Relaxed surfaces of Mg7NiO8 (P4/mmm)

Miller indices refer to the conventional cell with roughly a = 4.2 Å, c = 8.5 Å. A slab's termination, or an adsorbate's site, needn't be the most stable one. Unless it was free, the lattice is the bulk crystal's, which may come from another functional.

A (001) slab (28 Mg, 4 Ni and 32 O atoms), relaxed in r2SCAN+U with the first 32 atoms held:
64
Lattice="5.9441 0 0 0 5.9441 0 0 0 29.0252" pbc="T T F"
O 0 0 11.36
O 2.972 0 11.374
Mg 1.486 1.486 11.356
Mg 4.458 1.486 11.356
O 0 2.972 11.374
O 2.972 2.972 11.36
Mg 1.486 4.458 11.356
Mg 4.458 4.458 11.356
Mg 0 0 13.466
Mg 2.972 0 13.466
O 1.486 1.486 13.466
O 4.458 1.486 13.466
Mg 0 2.972 13.466
Mg 2.972 2.972 13.466
O 1.486 4.458 13.466
O 4.458 4.458 13.466
O 0 0 15.572
O 2.972 0 15.559
Mg 1.486 1.486 15.577
Mg 4.458 1.486 15.577
O 0 2.972 15.559
O 2.972 2.972 15.572
Mg 1.486 4.458 15.577
Mg 4.458 4.458 15.577
Mg 0 0 17.666
Ni 2.972 0 17.666
O 1.486 1.486 17.666
O 4.458 1.486 17.666
Ni 0 2.972 17.666
Mg 2.972 2.972 17.666
O 1.486 4.458 17.666
O 4.458 4.458 17.666
O 2.972 0 7.138
O 0 2.972 7.138
O 0 0 7.162
Mg 1.486 1.486 7.21
Mg 4.458 1.486 7.21
O 2.972 2.972 7.162
Mg 1.486 4.458 7.21
Mg 4.458 4.458 7.21
Mg 0 0 9.269
Ni 2.972 0 9.259
O 1.486 1.486 9.274
O 4.458 1.486 9.274
Ni 0 2.972 9.259
Mg 2.972 2.972 9.269
O 1.486 4.458 9.274
O 4.458 4.458 9.274
O 0 0 19.754
O 2.972 0 19.766
Mg 1.486 1.486 19.756
Mg 4.458 1.486 19.756
O 0 2.972 19.766
O 2.972 2.972 19.754
Mg 1.486 4.458 19.756
Mg 4.458 4.458 19.756
Mg 0 0 21.837
Mg 2.972 0 21.848
Mg 0 2.972 21.848
Mg 2.972 2.972 21.837
O 1.486 1.486 21.884
O 4.458 1.486 21.884
O 1.486 4.458 21.884
O 4.458 4.458 21.884

A (001) slab (28 Mg, 4 Ni and 32 O atoms), relaxed in r2SCAN+U with the first 32 atoms held:
64
Lattice="5.9441 0 0 0 5.9441 0 0 0 29.0286" pbc="T T F"
Mg 0 0 11.359
Mg 2.972 0 11.359
O 1.486 1.486 11.359
O 4.458 1.486 11.359
Mg 0 2.972 11.359
Mg 2.972 2.972 11.359
O 1.486 4.458 11.359
O 4.458 4.458 11.359
O 0 0 13.465
O 2.972 0 13.452
Mg 1.486 1.486 13.47
Mg 4.458 1.486 13.47
O 0 2.972 13.452
O 2.972 2.972 13.465
Mg 1.486 4.458 13.47
Mg 4.458 4.458 13.47
Mg 0 0 15.559
Ni 2.972 0 15.559
O 1.486 1.486 15.559
O 4.458 1.486 15.559
Ni 0 2.972 15.559
Mg 2.972 2.972 15.559
O 1.486 4.458 15.559
O 4.458 4.458 15.559
Mg 1.486 1.486 17.648
Mg 4.458 1.486 17.648
Mg 1.486 4.458 17.648
Mg 4.458 4.458 17.648
O 0 0 17.652
O 2.972 0 17.666
O 0 2.972 17.666
O 2.972 2.972 17.652
Mg 0 0 7.165
Ni 2.972 0 7.204
O 1.486 1.486 7.151
O 4.458 1.486 7.151
Ni 0 2.972 7.204
Mg 2.972 2.972 7.165
O 1.486 4.458 7.151
O 4.458 4.458 7.151
Mg 1.486 1.486 9.244
Mg 4.458 1.486 9.244
Mg 1.486 4.458 9.244
Mg 4.458 4.458 9.244
O 0 0 9.258
O 2.972 0 9.268
O 0 2.972 9.268
O 2.972 2.972 9.258
Mg 0 0 19.759
Mg 2.972 0 19.768
O 1.486 1.486 19.755
O 4.458 1.486 19.755
Mg 0 2.972 19.768
Mg 2.972 2.972 19.759
O 1.486 4.458 19.755
O 4.458 4.458 19.755
Mg 1.486 1.486 21.84
Mg 4.458 1.486 21.84
Mg 1.486 4.458 21.84
Mg 4.458 4.458 21.84
O 0 0 21.883
O 2.972 0 21.884
O 0 2.972 21.884
O 2.972 2.972 21.883
